Relaxed structures from a DFT study of the CsCl-type RuAl(110) / 7.9 O atoms per nm² / CsCl-type RuAl(110) junction

They can include metastable forms and reference structures, such as a clean host or a free molecule. Learned potentials proposed many of the starting structures, and made any amorphous part.

The stack (Al49O5Ru49), relaxed in r2SCAN under constraints:
103
Lattice="7.3069 0 0 2.4356 8.6113 0 0 0 35" pbc="T T F"
Ru 3.653 0 6.5
Al 6.089 0.861 6.5
Ru 1.218 1.722 6.5
Al 3.653 2.583 6.5
Ru 6.089 3.445 6.5
Al 1.218 4.306 6.5
Ru 3.653 5.167 6.5
Al 6.089 6.028 6.5
Ru 8.525 6.889 6.5
Al 3.653 7.75 6.5
Ru 0 0 8.609
Al 2.436 0.861 8.609
Ru 4.871 1.722 8.609
Al 7.307 2.583 8.609
Ru 2.436 3.445 8.609
Al 4.871 4.306 8.609
Ru 7.307 5.167 8.609
Al 2.436 6.028 8.609
Ru 4.871 6.889 8.609
Al 7.307 7.75 8.609
Al 6.093 0.866 10.7
Ru 1.228 1.727 10.719
Al 3.67 2.567 10.702
Ru 6.072 3.46 10.692
Al 8.511 4.32 10.69
Ru 3.661 5.167 10.711
Al 6.092 6.035 10.718
Ru 8.537 6.9 10.722
Al 3.656 7.751 10.715
Ru 6.096 8.605 10.701
Al 7.268 2.612 12.745
Al 2.484 0.835 12.789
Ru 4.905 1.701 12.837
Ru 2.424 3.424 12.802
Al 4.859 4.303 12.842
Ru 7.292 5.142 12.837
Al 2.425 6.011 12.828
Al 7.296 7.719 12.805
Ru 9.715 8.582 12.8
Ru 4.849 6.899 12.864
Al 3.657 2.604 14.778
Al 1.216 4.291 14.795
O 0.433 0.721 14.926
Al 6.063 5.986 14.867
Al 3.578 7.612 14.884
Al 5.972 0.945 14.979
Ru 6.27 8.505 14.991
Ru 5.934 3.529 15.083
Ru 3.615 5.153 15.144
Ru 8.472 6.793 15.126
O 7.896 3.004 15.953
Al 1.384 1.346 16.296
O 4.543 8.332 16.295
O 2.836 2.34 16.396
Ru 4.734 1.768 17.207
Ru 7.414 5.494 17.156
Ru 4.998 4.713 17.329
Ru 2.576 6.322 17.28
Ru 7.702 8.017 17.315
Al 2.647 3.864 17.423
Al 6.899 2.898 17.47
Al 5.241 7.218 17.483
O 0.757 1.472 17.975
Ru 6.247 1.14 19.341
Ru 3.905 2.918 19.416
Ru 1.341 4.624 19.382
Ru 3.743 8.073 19.43
Al 3.821 0.331 19.503
Al 3.821 5.529 19.534
Ru 6.309 6.363 19.455
Al 8.708 7.177 19.527
Al 1.479 2.125 19.569
Al 6.231 3.866 19.685
Al 0.191 0.348 21.615
Ru 2.63 1.219 21.573
Al 5.075 2.054 21.582
Ru 7.499 2.918 21.59
Al 2.609 3.798 21.589
Ru 5.032 4.675 21.633
Al 7.491 5.517 21.613
Ru 2.616 6.366 21.597
Al 5.031 7.263 21.572
Ru 7.485 8.107 21.57
Al 3.833 0.349 23.693
Ru 6.268 1.21 23.693
Al 1.397 2.071 23.693
Ru 3.833 2.932 23.693
Al 6.268 3.793 23.693
Ru 1.397 4.654 23.693
Al 3.833 5.516 23.693
Ru 6.268 6.377 23.693
Al 8.704 7.238 23.693
Ru 3.833 8.099 23.693
Al 0.179 0.349 25.803
Ru 2.615 1.21 25.803
Al 5.051 2.071 25.803
Ru 7.486 2.932 25.803
Al 2.615 3.793 25.803
Ru 5.051 4.654 25.803
Al 7.486 5.516 25.803
Ru 2.615 6.377 25.803
Al 5.051 7.238 25.803
Ru 7.486 8.099 25.803

The stack (Al48O5Ru48), relaxed in r2SCAN under constraints:
101
Lattice="7.3069 0 0 2.4356 8.6113 0 0 0 35" pbc="T T F"
Ru 3.653 0 6.5
Al 6.089 0.861 6.5
Ru 1.218 1.722 6.5
Al 3.653 2.583 6.5
Ru 6.089 3.445 6.5
Al 1.218 4.306 6.5
Ru 3.653 5.167 6.5
Al 6.089 6.028 6.5
Ru 8.525 6.889 6.5
Al 3.653 7.75 6.5
Ru 0 0 8.609
Al 2.436 0.861 8.609
Ru 4.871 1.722 8.609
Al 7.307 2.583 8.609
Ru 2.436 3.445 8.609
Al 4.871 4.306 8.609
Ru 7.307 5.167 8.609
Al 2.436 6.028 8.609
Ru 4.871 6.889 8.609
Al 7.307 7.75 8.609
Al 6.076 0.864 10.727
Ru 1.185 1.733 10.691
Al 3.648 2.57 10.689
Ru 6.103 3.45 10.708
Al 1.229 4.306 10.708
Ru 3.655 5.181 10.691
Al 6.1 6.015 10.707
Ru 8.516 6.889 10.737
Al 3.644 7.761 10.707
Ru 6.109 8.575 10.7
Al 2.411 0.829 12.624
Al 7.312 2.576 12.833
Ru 2.452 3.427 12.815
Al 4.862 4.312 12.754
Al 2.459 6.023 12.807
Ru 4.91 6.871 12.843
Ru 4.846 1.749 12.853
Ru 7.302 5.179 12.881
Al 7.288 7.758 12.911
Ru 9.727 8.601 12.904
Al 3.145 1.947 14.944
Ru 5.918 3.636 14.925
Al 8.382 4.34 14.935
Al 3.917 7.768 14.893
Al 6.022 0.779 14.963
Ru 3.789 5.233 14.987
Ru 6.254 6.177 15.088
Ru 8.767 6.833 15.108
O 2.513 3.481 15.645
O 2.106 0.667 15.706
O 4.674 1.797 15.822
O 6.829 1.228 16.601
Al 1.148 0.798 17.248
Ru 5.251 4.848 17.177
Ru 2.979 6.498 17.194
Ru 7.758 5.572 17.279
Al 5.5 2.334 17.36
Al 2.695 3.893 17.421
Al 5.54 7.352 17.364
Ru 8.057 8.048 17.362
O 1.732 2.391 17.774
Ru 6.601 1.268 19.45
Ru 4.253 3.105 19.412
Al 6.643 3.959 19.419
Ru 6.666 6.513 19.424
Ru 4.215 8.188 19.372
Al 4.191 0.48 19.452
Ru 1.762 4.859 19.503
Al 4.206 5.647 19.455
Al 9.124 7.35 19.49
Al 1.794 2.178 19.554
Ru 3.023 1.343 21.547
Ru 7.876 3.099 21.519
Al 0.584 0.502 21.565
Al 5.456 2.216 21.56
Al 3.025 3.91 21.582
Ru 5.442 4.813 21.554
Al 7.854 5.68 21.594
Ru 3.007 6.509 21.576
Al 5.435 7.388 21.577
Ru 7.873 8.24 21.556
Al 4.222 0.488 23.66
Ru 6.657 1.35 23.66
Al 1.786 2.211 23.66
Ru 4.222 3.072 23.66
Al 6.657 3.933 23.66
Ru 1.786 4.794 23.66
Al 4.222 5.655 23.66
Ru 6.657 6.516 23.66
Al 9.093 7.377 23.66
Ru 4.222 8.239 23.66
Al 0.568 0.488 25.769
Ru 3.004 1.35 25.769
Al 5.439 2.211 25.769
Ru 7.875 3.072 25.769
Al 3.004 3.933 25.769
Ru 5.439 4.794 25.769
Al 7.875 5.655 25.769
Ru 3.004 6.516 25.769
Al 5.44 7.377 25.769
Ru 7.875 8.239 25.769

The stack (Al49O5Ru49), relaxed in r2SCAN under constraints:
103
Lattice="7.3069 0 0 2.4356 8.6113 0 0 0 35" pbc="T T F"
Ru 3.653 0 6.5
Al 6.089 0.861 6.5
Ru 1.218 1.722 6.5
Al 3.653 2.583 6.5
Ru 6.089 3.445 6.5
Al 1.218 4.306 6.5
Ru 3.653 5.167 6.5
Al 6.089 6.028 6.5
Ru 8.525 6.889 6.5
Al 3.653 7.75 6.5
Ru 0 0 8.609
Al 2.436 0.861 8.609
Ru 4.871 1.722 8.609
Al 7.307 2.583 8.609
Ru 2.436 3.445 8.609
Al 4.871 4.306 8.609
Ru 7.307 5.167 8.609
Al 2.436 6.028 8.609
Ru 4.871 6.889 8.609
Al 7.307 7.75 8.609
Ru 3.638 0.013 10.711
Al 6.083 0.855 10.691
Ru 1.215 1.704 10.737
Al 3.657 2.583 10.737
Ru 6.082 3.438 10.705
Al 1.237 4.288 10.68
Ru 3.668 5.165 10.692
Al 6.074 6.038 10.672
Ru 8.535 6.89 10.715
Al 3.639 7.764 10.73
Al 7.212 7.651 12.646
Ru 7.259 5.138 12.75
Al 2.456 5.966 12.704
Al 2.474 0.906 12.837
Ru 4.959 1.749 12.849
Al 7.329 2.608 12.829
Al 4.838 4.303 12.815
Ru 2.415 3.451 12.859
Ru 4.82 6.928 12.898
Ru 0.066 0.062 12.956
O 7.97 8.286 14.17
Al 3.613 2.684 14.873
Al 8.498 4.44 14.856
Al 6.047 5.918 14.899
Ru 3.638 5.21 15.041
Ru 1.171 1.923 15.127
Ru 6.118 3.442 15.051
Al 9.247 7.119 15.091
Ru 4.117 8.171 15.116
O 7.811 5.999 15.612
Al 7.253 8.568 15.727
O 5.942 7.474 15.941
O 4.299 1.513 16.129
O 8.665 8.087 16.611
Ru 2.516 3.869 17.101
Ru 5.043 4.71 17.23
Ru 7.435 2.961 17.267
Ru 2.881 6.352 17.348
Ru 2.411 1.335 17.366
Al 7.526 5.484 17.411
Al 7.431 0.461 17.488
Al 5.041 2.295 17.572
Al 5.111 7.327 17.557
Ru 3.747 3.044 19.446
Ru 1.444 4.736 19.397
Al 3.801 0.442 19.515
Ru 6.222 1.318 19.527
Al 1.357 2.161 19.535
Al 6.257 3.893 19.519
Al 3.885 5.608 19.541
Ru 6.328 6.446 19.464
Al 8.734 7.305 19.546
Ru 3.797 8.195 19.49
Al 0.176 0.419 21.631
Ru 2.605 1.305 21.608
Al 5.016 2.164 21.623
Ru 7.473 3.032 21.61
Al 2.598 3.882 21.606
Ru 5.047 4.731 21.617
Al 7.498 5.6 21.617
Ru 2.615 6.444 21.615
Al 5.044 7.33 21.604
Ru 7.476 8.186 21.586
Al 3.825 0.433 23.709
Ru 6.26 1.294 23.709
Al 1.389 2.155 23.709
Ru 3.825 3.016 23.709
Al 6.26 3.877 23.709
Ru 1.389 4.739 23.709
Al 3.825 5.6 23.709
Ru 6.26 6.461 23.709
Al 8.696 7.322 23.709
Ru 3.825 8.183 23.709
Al 0.171 0.433 25.818
Ru 2.607 1.294 25.818
Al 5.042 2.155 25.818
Ru 7.478 3.016 25.818
Al 2.607 3.877 25.818
Ru 5.042 4.739 25.818
Al 7.478 5.6 25.818
Ru 2.607 6.461 25.818
Al 5.042 7.322 25.818
Ru 7.478 8.183 25.818

The stack (Al54O5Ru54), relaxed in r2SCAN under constraints:
113
Lattice="7.3069 0 0 2.4356 8.6113 0 0 0 35" pbc="T T F"
Ru 3.653 0 6.5
Al 6.089 0.861 6.5
Ru 1.218 1.722 6.5
Al 3.653 2.583 6.5
Ru 6.089 3.445 6.5
Al 1.218 4.306 6.5
Ru 3.653 5.167 6.5
Al 6.089 6.028 6.5
Ru 8.525 6.889 6.5
Al 3.653 7.75 6.5
Ru 0 0 8.609
Al 2.436 0.861 8.609
Ru 4.871 1.722 8.609
Al 7.307 2.583 8.609
Ru 2.436 3.445 8.609
Al 4.871 4.306 8.609
Ru 7.307 5.167 8.609
Al 2.436 6.028 8.609
Ru 4.871 6.889 8.609
Al 7.307 7.75 8.609
Al 6.088 0.859 10.703
Ru 1.219 1.73 10.702
Al 3.659 2.58 10.712
Ru 6.09 3.451 10.694
Al 8.512 4.318 10.716
Ru 3.655 5.168 10.699
Al 6.093 6.028 10.731
Ru 8.524 6.882 10.709
Al 3.658 7.748 10.72
Ru 6.088 8.61 10.704
Al 2.414 0.844 12.79
Ru 4.88 1.714 12.822
Al 7.283 2.597 12.792
Ru 2.43 3.464 12.817
Al 4.877 4.286 12.798
Al 2.45 6.026 12.808
Ru 4.873 6.882 12.849
Al 7.296 7.746 12.806
Ru 9.727 8.607 12.817
Ru 7.306 5.164 12.889
Al 3.536 2.484 14.773
Al 6.085 0.818 14.924
Ru 1.131 1.709 14.875
Al 1.27 4.344 14.922
Al 3.654 7.786 14.934
Ru 3.66 0.024 14.952
Ru 6.052 3.404 14.979
Ru 3.721 5.243 14.963
Al 6.12 6.091 14.979
Ru 8.519 6.895 14.985
O 4.288 3.404 16.131
O 1.613 3.235 16.317
Al 2.37 0.818 16.912
Al 2.473 6.213 16.988
O 6.614 4.16 17.126
Ru 7.325 7.571 17.107
Ru 7.329 0.096 17.16
Ru 4.991 1.514 17.153
Al 7.493 2.61 17.232
Ru 4.921 6.994 17.16
Al 4.902 4.577 17.352
O 3.067 1.841 18.209
O 1.866 5.151 18.257
Ru 3.711 0.104 19.335
Ru 6.114 3.477 19.314
Ru 8.544 6.976 19.332
Al 3.692 7.839 19.321
Al 6.159 0.925 19.387
Ru 1.251 1.742 19.396
Ru 3.685 5.325 19.382
Al 6.119 6.16 19.399
Al 3.767 2.808 19.556
Al 8.478 4.242 19.59
Ru 0.045 0.075 21.472
Ru 4.925 1.818 21.509
Al 7.333 2.662 21.516
Ru 2.481 3.531 21.536
Al 4.93 4.415 21.503
Ru 7.345 5.278 21.505
Ru 4.913 7 21.471
Al 7.349 7.858 21.495
Al 2.499 0.953 21.551
Al 2.474 6.112 21.554
Ru 3.711 0.09 23.627
Al 6.146 0.952 23.61
Ru 1.26 1.815 23.629
Al 3.708 2.668 23.63
Ru 6.135 3.545 23.626
Al 1.255 4.405 23.628
Ru 3.701 5.258 23.627
Al 6.115 6.13 23.612
Ru 8.555 6.987 23.624
Al 3.697 7.843 23.614
Ru 0.042 0.093 25.721
Al 2.478 0.955 25.721
Ru 4.913 1.816 25.721
Al 7.349 2.677 25.721
Ru 2.478 3.538 25.721
Al 4.913 4.399 25.721
Ru 7.349 5.26 25.721
Al 2.478 6.121 25.721
Ru 4.913 6.982 25.721
Al 7.349 7.844 25.721
Ru 3.696 0.093 27.831
Al 6.131 0.955 27.831
Ru 1.26 1.816 27.831
Al 3.696 2.677 27.831
Ru 6.131 3.538 27.831
Al 1.26 4.399 27.831
Ru 3.696 5.26 27.831
Al 6.131 6.121 27.831
Ru 8.567 6.982 27.831
Al 3.696 7.844 27.831

The stack (Al53O5Ru53), relaxed in r2SCAN under constraints:
111
Lattice="7.3069 0 0 2.4356 8.6113 0 0 0 35" pbc="T T F"
Ru 3.653 0 6.5
Al 6.089 0.861 6.5
Ru 1.218 1.722 6.5
Al 3.653 2.583 6.5
Ru 6.089 3.445 6.5
Al 1.218 4.306 6.5
Ru 3.653 5.167 6.5
Al 6.089 6.028 6.5
Ru 8.525 6.889 6.5
Al 3.653 7.75 6.5
Ru 0 0 8.609
Al 2.436 0.861 8.609
Ru 4.871 1.722 8.609
Al 7.307 2.583 8.609
Ru 2.436 3.445 8.609
Al 4.871 4.306 8.609
Ru 7.307 5.167 8.609
Al 2.436 6.028 8.609
Ru 4.871 6.889 8.609
Al 7.307 7.75 8.609
Ru 3.653 0.004 10.708
Al 6.085 0.864 10.701
Ru 1.213 1.719 10.705
Al 3.652 2.584 10.695
Ru 6.088 3.454 10.71
Al 8.519 4.311 10.713
Ru 3.661 5.164 10.709
Al 6.088 6.033 10.721
Ru 8.525 6.887 10.705
Al 3.667 7.74 10.693
Al 2.424 0.88 12.832
Ru 4.864 1.736 12.797
Al 7.322 2.57 12.819
Ru 2.44 3.445 12.801
Ru 7.283 5.163 12.848
Al 2.433 6.006 12.809
Ru 4.871 6.91 12.836
Al 7.306 7.745 12.808
Ru 2.455 8.575 12.775
Al 4.854 4.319 12.857
Al 6.149 0.797 14.765
Al 1.231 4.281 14.845
Ru 3.692 0.026 14.928
Al 3.62 2.626 14.888
Al 6.072 6.049 14.95
Al 3.656 7.788 14.936
Ru 1.213 1.749 15.019
Ru 6.084 3.353 14.952
Ru 3.627 5.22 15.008
Ru 8.497 6.877 15.007
Al 2.58 0.917 16.942
Ru 5.196 1.484 16.933
O 6.244 3.307 17.035
Al 4.923 4.525 17.008
Al 2.179 5.901 17.104
Ru 7.245 7.499 17.12
Ru 7.313 0.053 17.152
Ru 4.804 6.991 17.151
Al 7.942 2.75 17.532
O 1.299 4.429 17.718
O 2.313 2.068 18.317
O 4.166 4.056 18.481
Ru 3.709 0.383 19.219
O 7.265 2.946 19.341
Ru 8.446 7.285 19.282
Ru 3.58 8.388 19.269
Al 6.191 1.372 19.363
Ru 3.515 5.82 19.379
Al 5.998 6.504 19.384
Al 3.393 2.913 19.495
Al 8.285 4.637 19.479
Al 7.176 2.996 21.317
Ru 4.748 2.071 21.436
Ru 7.16 5.593 21.449
Ru 4.74 7.287 21.445
Al 7.193 8.143 21.447
Ru 7.218 0.38 21.453
Al 2.339 1.214 21.465
Ru 2.337 3.863 21.492
Al 4.756 4.688 21.494
Al 2.298 6.423 21.518
Ru 1.096 2.13 23.499
Ru 5.986 3.835 23.535
Ru 3.544 0.381 23.571
Al 5.97 1.277 23.594
Al 3.558 2.974 23.603
Al 8.393 4.715 23.595
Ru 3.546 5.581 23.584
Al 5.972 6.423 23.59
Ru 8.413 7.307 23.582
Al 3.557 8.153 23.588
Ru 7.195 0.402 25.67
Al 2.324 1.263 25.67
Ru 4.759 2.124 25.67
Al 7.195 2.985 25.67
Ru 2.324 3.846 25.67
Al 4.759 4.707 25.67
Ru 7.195 5.569 25.67
Al 2.324 6.43 25.67
Ru 4.759 7.291 25.67
Al 7.195 8.152 25.67
Ru 3.542 0.402 27.779
Al 5.977 1.263 27.779
Ru 1.106 2.124 27.779
Al 3.542 2.985 27.779
Ru 5.977 3.846 27.779
Al 8.413 4.707 27.779
Ru 3.542 5.569 27.779
Al 5.977 6.43 27.779
Ru 8.413 7.291 27.779
Al 3.542 8.152 27.779

The stack (Al50O5Ru50), relaxed in r2SCAN under constraints:
105
Lattice="7.3069 0 0 2.4356 8.6113 0 0 0 35" pbc="T T F"
Ru 3.653 0 6.5
Al 6.089 0.861 6.5
Ru 1.218 1.722 6.5
Al 3.653 2.583 6.5
Ru 6.089 3.445 6.5
Al 1.218 4.306 6.5
Ru 3.653 5.167 6.5
Al 6.089 6.028 6.5
Ru 8.525 6.889 6.5
Al 3.653 7.75 6.5
Ru 0 0 8.609
Al 2.436 0.861 8.609
Ru 4.871 1.722 8.609
Al 7.307 2.583 8.609
Ru 2.436 3.445 8.609
Al 4.871 4.306 8.609
Ru 7.307 5.167 8.609
Al 2.436 6.028 8.609
Ru 4.871 6.889 8.609
Al 7.307 7.75 8.609
Ru 3.649 0.021 10.732
Al 6.11 0.849 10.702
Ru 1.232 1.715 10.717
Al 3.656 2.599 10.686
Ru 6.103 3.449 10.688
Al 1.234 4.292 10.697
Ru 3.646 5.173 10.697
Al 6.068 6.052 10.693
Ru 8.515 6.879 10.725
Al 3.648 7.755 10.71
Ru 4.828 1.675 12.758
Al 7.41 2.486 12.828
Al 4.795 4.358 12.758
Ru 7.324 5.183 12.788
Al 2.436 6.064 12.804
Ru 4.868 6.896 12.841
Al 7.309 7.756 12.828
Ru 7.293 0 12.858
Al 2.425 0.833 12.89
Ru 2.457 3.42 12.859
O 6.132 3.468 13.736
Al 1.402 4.462 14.749
Al 6.2 6.215 14.807
Al 6.068 0.712 14.907
Al 3.677 7.743 14.94
Al 3.406 2.491 14.958
Ru 3.598 5.352 14.978
Ru 8.569 6.946 15.208
Ru 6.049 8.536 15.215
Ru 1.132 1.504 15.264
Al 6.359 3.311 15.528
O 5.046 2.09 15.687
O 5.505 4.872 15.735
O 3.262 3.767 16.303
O 7.813 4.177 16.266
Ru 2.509 8.594 17.289
Ru 2.519 0.801 17.442
Ru 2.574 6.125 17.421
Ru 7.362 7.747 17.412
Al 5.011 1.698 17.581
Ru 7.464 2.506 17.619
Al 4.954 6.923 17.583
Ru 4.925 4.361 17.705
Al 7.415 5.251 17.704
Al 2.481 3.312 17.815
Ru 6.228 0.828 19.566
Ru 3.711 7.777 19.582
Al 1.338 1.711 19.742
Ru 3.797 2.547 19.676
Al 6.195 3.469 19.709
Ru 1.324 4.338 19.681
Al 3.736 5.188 19.732
Ru 6.175 6.078 19.676
Al 8.613 6.905 19.677
Al 6.19 8.61 19.689
Al 0.102 0.013 21.763
Ru 2.54 0.858 21.793
Al 4.987 1.719 21.791
Ru 7.407 2.592 21.779
Al 2.544 3.449 21.794
Ru 4.971 4.312 21.795
Al 7.395 5.185 21.797
Ru 2.532 6.053 21.785
Al 4.966 6.902 21.785
Ru 7.415 7.765 21.786
Al 3.754 0.009 23.885
Ru 6.19 0.871 23.885
Al 1.319 1.732 23.885
Ru 3.754 2.593 23.885
Al 6.19 3.454 23.885
Ru 1.319 4.315 23.885
Al 3.754 5.176 23.885
Ru 6.19 6.037 23.885
Al 8.626 6.898 23.885
Ru 3.754 7.76 23.885
Al 0.101 0.009 25.994
Ru 2.537 0.871 25.994
Al 4.972 1.732 25.994
Ru 7.408 2.593 25.994
Al 2.537 3.454 25.994
Ru 4.972 4.315 25.994
Al 7.408 5.176 25.994
Ru 2.537 6.037 25.994
Al 4.972 6.898 25.994
Ru 7.408 7.76 25.994

The stack (Al48O5Ru48, net moment 1.6 μB), relaxed in r2SCAN under constraints:
101
Lattice="7.3069 0 0 2.4356 8.6113 0 0 0 35" pbc="T T F"
Ru 3.653 0 6.5
Al 6.089 0.861 6.5
Ru 1.218 1.722 6.5
Al 3.653 2.583 6.5
Ru 6.089 3.445 6.5
Al 1.218 4.306 6.5
Ru 3.653 5.167 6.5
Al 6.089 6.028 6.5
Ru 8.525 6.889 6.5
Al 3.653 7.75 6.5
Ru 0 0 8.609
Al 2.436 0.861 8.609
Ru 4.871 1.722 8.609
Al 7.307 2.583 8.609
Ru 2.436 3.445 8.609
Al 4.871 4.306 8.609
Ru 7.307 5.167 8.609
Al 2.436 6.028 8.609
Ru 4.871 6.889 8.609
Al 7.307 7.75 8.609
Al 6.083 0.861 10.699
Ru 1.199 1.732 10.712
Al 3.642 2.57 10.68
Ru 6.096 3.454 10.711
Al 1.22 4.306 10.711
Ru 3.666 5.172 10.705
Al 6.111 6.014 10.7
Ru 8.522 6.882 10.711
Al 3.639 7.766 10.69
Ru 6.089 8.593 10.724
Al 2.416 0.853 12.736
Ru 4.868 1.748 12.835
Al 7.302 2.59 12.822
Ru 2.452 3.424 12.836
Al 4.878 4.297 12.821
Al 2.431 6.006 12.775
Ru 4.894 6.868 12.819
Al 7.294 7.746 12.827
Ru 7.288 0.002 12.854
Ru 7.3 5.187 12.892
Al 3.635 7.66 14.756
Al 5.816 0.709 14.879
Al 3.652 2.494 14.925
Al 1.262 4.185 14.902
Ru 6.084 3.72 15.029
Ru 3.661 5.186 15.015
Ru 6.085 6.253 15.008
Ru 8.569 6.764 15.02
O 4.38 1.167 16.048
O 6.73 1.83 16.032
O 2.099 2.718 16.044
O 4.257 8.58 16.13
Al 1.023 1.427 16.575
Ru 7.511 5.272 17.106
Ru 7.508 7.847 17.103
Ru 5.024 4.79 17.152
Ru 2.595 6.383 17.182
Al 5.29 2.173 17.288
Al 5.056 7.365 17.268
Al 2.656 3.913 17.366
O 0.848 1.278 18.279
Ru 6.302 1.167 19.339
Ru 3.953 2.998 19.319
Al 6.359 3.843 19.346
Ru 1.434 4.737 19.337
Ru 6.293 6.395 19.272
Al 8.686 7.261 19.348
Al 3.879 0.379 19.38
Al 3.88 5.574 19.402
Ru 3.807 8.11 19.373
Al 1.594 2.264 19.543
Al 0.24 0.413 21.524
Ru 2.69 1.251 21.481
Al 5.129 2.101 21.473
Ru 7.544 3.002 21.462
Al 2.696 3.852 21.501
Ru 5.123 4.697 21.475
Al 7.525 5.577 21.471
Ru 2.662 6.429 21.466
Al 5.101 7.281 21.467
Ru 7.533 8.138 21.461
Al 3.889 0.393 23.576
Ru 6.324 1.254 23.576
Al 1.453 2.115 23.576
Ru 3.889 2.976 23.576
Al 6.324 3.837 23.576
Ru 1.453 4.698 23.576
Al 3.889 5.559 23.576
Ru 6.324 6.421 23.576
Al 8.76 7.282 23.576
Ru 3.889 8.143 23.576
Al 0.235 0.393 25.685
Ru 2.671 1.254 25.685
Al 5.106 2.115 25.685
Ru 7.542 2.976 25.685
Al 2.671 3.837 25.685
Ru 5.106 4.698 25.685
Al 7.542 5.559 25.685
Ru 2.671 6.421 25.685
Al 5.106 7.282 25.685
Ru 7.542 8.143 25.685

One of the parted halves (Al24O4Ru24), relaxed in r2SCAN with the first 20 atoms held:
52
Lattice="7.3069 0 0 2.4356 8.6113 0 0 0 35" pbc="T T F"
Al 3.889 0.393 23.576
Ru 6.324 1.254 23.576
Al 1.453 2.115 23.576
Ru 3.889 2.976 23.576
Al 6.324 3.837 23.576
Ru 1.453 4.698 23.576
Al 3.889 5.559 23.576
Ru 6.324 6.421 23.576
Al 8.76 7.282 23.576
Ru 3.889 8.143 23.576
Al 0.235 0.393 25.685
Ru 2.671 1.254 25.685
Al 5.106 2.115 25.685
Ru 7.542 2.976 25.685
Al 2.671 3.837 25.685
Ru 5.106 4.698 25.685
Al 7.542 5.559 25.685
Ru 2.671 6.421 25.685
Al 5.106 7.282 25.685
Ru 7.542 8.143 25.685
O 6.101 0.972 16.249
O 4.048 3.206 16.271
O 3.727 7.997 16.75
Al 0.341 0.85 17.135
Al 5.024 2.046 17.21
O 1.447 2.221 17.22
Al 2.556 3.62 17.197
Al 5.292 7.253 17.195
Ru 5.124 4.756 17.305
Ru 2.664 6.217 17.303
Ru 7.669 7.973 17.316
Ru 7.466 5.5 17.377
Al 1.456 2.104 19.248
Al 3.875 0.374 19.343
Ru 3.859 8.103 19.33
Ru 6.289 1.243 19.366
Ru 3.919 2.971 19.4
Al 6.34 3.832 19.353
Ru 1.473 4.69 19.358
Al 3.894 5.535 19.405
Ru 6.3 6.43 19.384
Al 8.759 7.27 19.411
Ru 2.666 1.262 21.424
Ru 7.561 2.976 21.42
Al 0.248 0.403 21.47
Al 5.113 2.117 21.52
Al 2.688 3.826 21.522
Ru 5.124 4.721 21.481
Al 7.545 5.556 21.498
Ru 2.67 6.424 21.486
Al 5.08 7.317 21.506
Ru 7.531 8.132 21.479

One of the parted halves (Al24O4Ru24), relaxed in r2SCAN with the first 20 atoms held:
52
Lattice="7.3069 0 0 2.4356 8.6113 0 0 0 35" pbc="T T F"
Ru 3.653 0 6.5
Al 6.089 0.861 6.5
Ru 1.218 1.722 6.5
Al 3.653 2.583 6.5
Ru 6.089 3.445 6.5
Al 1.218 4.306 6.5
Ru 3.653 5.167 6.5
Al 6.089 6.028 6.5
Ru 8.525 6.889 6.5
Al 3.653 7.75 6.5
Ru 0 0 8.609
Al 2.436 0.861 8.609
Ru 4.871 1.722 8.609
Al 7.307 2.583 8.609
Ru 2.436 3.445 8.609
Al 4.871 4.306 8.609
Ru 7.307 5.167 8.609
Al 2.436 6.028 8.609
Ru 4.871 6.889 8.609
Al 7.307 7.75 8.609
Al 6.081 0.857 10.664
Al 3.64 2.572 10.714
Ru 6.099 3.454 10.706
Al 1.243 4.269 10.68
Ru 3.653 5.163 10.698
Al 6.085 6.03 10.686
Ru 8.507 6.865 10.704
Al 3.635 7.761 10.663
Ru 1.221 1.713 10.761
Ru 6.069 8.61 10.765
Ru 7.274 0.004 12.785
Ru 4.906 1.73 12.818
Al 7.32 2.601 12.841
Al 4.871 4.315 12.773
Ru 7.329 5.156 12.8
Al 2.429 6.051 12.781
Ru 4.85 6.895 12.827
Al 7.29 7.754 12.832
Al 2.431 0.87 12.938
Ru 2.464 3.483 12.854
Ru 6.164 6.085 14.809
Ru 5.961 3.613 14.869
Ru 3.66 5.369 14.882
Ru 8.505 6.83 14.88
O 2.44 0.755 14.962
Al 6.169 0.929 14.976
Al 8.338 4.334 14.99
Al 3.766 7.966 14.987
Al 3.547 2.125 15.051
O 2.595 3.589 15.433
O 5.093 2.004 15.937
O 9.582 8.381 15.913

One of the parted halves (Al24ORu24), relaxed in r2SCAN with the first 20 atoms held:
49
Lattice="7.3069 0 0 2.4356 8.6113 0 0 0 35" pbc="T T F"
Al 3.889 0.393 23.576
Ru 6.324 1.254 23.576
Al 1.453 2.115 23.576
Ru 3.889 2.976 23.576
Al 6.324 3.837 23.576
Ru 1.453 4.698 23.576
Al 3.889 5.559 23.576
Ru 6.324 6.421 23.576
Al 8.76 7.282 23.576
Ru 3.889 8.143 23.576
Al 0.235 0.393 25.685
Ru 2.671 1.254 25.685
Al 5.106 2.115 25.685
Ru 7.542 2.976 25.685
Al 2.671 3.837 25.685
Ru 5.106 4.698 25.685
Al 7.542 5.559 25.685
Ru 2.671 6.421 25.685
Al 5.106 7.282 25.685
Ru 7.542 8.143 25.685
O 1.379 2.044 17.227
Al 0.355 0.519 17.334
Al 5.017 2.018 17.324
Al 2.359 3.599 17.267
Ru 4.945 4.644 17.31
Ru 7.352 5.481 17.344
Ru 2.686 6.317 17.279
Al 5.198 7.228 17.259
Ru 7.708 8.051 17.346
Al 3.877 0.38 19.347
Al 1.44 2.073 19.258
Al 6.323 3.809 19.341
Ru 1.422 4.699 19.344
Ru 6.29 1.226 19.394
Ru 3.871 3 19.352
Al 3.858 5.554 19.414
Ru 6.328 6.405 19.394
Al 8.801 7.259 19.403
Ru 3.92 8.086 19.352
Ru 2.671 1.264 21.417
Ru 7.552 2.975 21.417
Al 0.256 0.403 21.486
Al 5.103 2.126 21.504
Al 2.68 3.83 21.505
Ru 5.119 4.723 21.469
Al 7.549 5.553 21.503
Ru 2.671 6.417 21.499
Al 5.099 7.311 21.53
Ru 7.545 8.138 21.47
